Relaxed crystal structures

VP4 (C2/c), relaxed in r2SCAN+rVV10:
{"group": "C2/c", "cell": {"a": 5.294, "b": 11.042, "c": 6.029, "beta": 111.85}, "sites": [["V", "4e", 0, 0.0665, 0.25], ["P", "8f", 0.2232, 0.2719, 0.8131], ["P", "8f", 0.2227, 0.4107, 0.3236]]}

V2N (P-31m), relaxed in r2SCAN+rVV10:
{"group": "P-31m", "cell": {"a": 4.865, "c": 4.51}, "sites": [["V", "6k", 0.337, 0, 0.2454], ["N", "1a", 0, 0, 0], ["N", "2d", "1/3", "2/3", 0.5]]}

V2FeBeAs2 (P-4m2), relaxed in r2SCAN+rVV10:
{"group": "P-4m2", "cell": {"a": 3.465, "c": 6.452}, "sites": [["Fe", "1a", 0, 0, 0], ["Be", "1b", 0.5, 0.5, 0], ["V", "2g", 0, 0.5, 0.3513], ["As", "2g", 0, 0.5, 0.7408]]}

V2NiBeSi2 (P-4m2), relaxed in r2SCAN+rVV10:
{"group": "P-4m2", "cell": {"a": 3.327, "c": 6.26}, "sites": [["Ni", "1a", 0, 0, 0], ["Be", "1b", 0.5, 0.5, 0], ["V", "2g", 0, 0.5, 0.3624], ["Si", "2g", 0, 0.5, 0.7522]]}

NiBe (Pm-3m), relaxed in r2SCAN+rVV10:
{"group": "Pm-3m", "cell": {"a": 2.583}, "sites": [["Ni", "1a", 0, 0, 0], ["Be", "1b", 0.5, 0.5, 0.5]]}

V2NiBeC2 (P-4m2), relaxed in r2SCAN+rVV10:
{"group": "P-4m2", "cell": {"a": 2.968, "c": 5.67}, "sites": [["Ni", "1a", 0, 0, 0], ["Be", "1b", 0.5, 0.5, 0], ["V", "2g", 0, 0.5, 0.3631], ["C", "2g", 0, 0.5, 0.749]]}

VNi2Be3Si (P4/nmm), relaxed in r2SCAN+rVV10:
{"group": "P4/nmm", "origin": 1, "cell": {"a": 3.477, "c": 11.481}, "sites": [["Be", "2a", 0, 0, 0], ["Be", "4f", 0, 0, 0.2428], ["Ni", "2c", 0, 0.5, 0.1224], ["Ni", "2c", 0, 0.5, 0.8823], ["V", "2c", 0, 0.5, 0.4128], ["Si", "2c", 0, 0.5, 0.6265]]}

V2FeBeP2 (P-4m2), relaxed in r2SCAN+rVV10:
{"group": "P-4m2", "cell": {"a": 3.263, "c": 6.143}, "sites": [["Fe", "1a", 0, 0, 0], ["Be", "1b", 0.5, 0.5, 0], ["V", "2g", 0, 0.5, 0.3653], ["P", "2g", 0, 0.5, 0.757]]}

V2OsBeP2 (P-4m2), relaxed in r2SCAN+rVV10:
{"group": "P-4m2", "cell": {"a": 3.352, "c": 6.37}, "sites": [["Os", "1a", 0, 0, 0], ["Be", "1b", 0.5, 0.5, 0], ["V", "2g", 0, 0.5, 0.3651], ["P", "2g", 0, 0.5, 0.7357]]}

V2FeBeP2 (Pccm), relaxed in r2SCAN+rVV10:
{"group": "Pccm", "cell": {"a": 4.623, "b": 6.005, "c": 4.8}, "sites": [["Fe", "2e", 0, 0, 0.25], ["Be", "2f", 0.5, 0, 0.25], ["P", "4q", 0.2434, 0.2486, 0], ["V", "4q", 0.2672, 0.6437, 0]]}
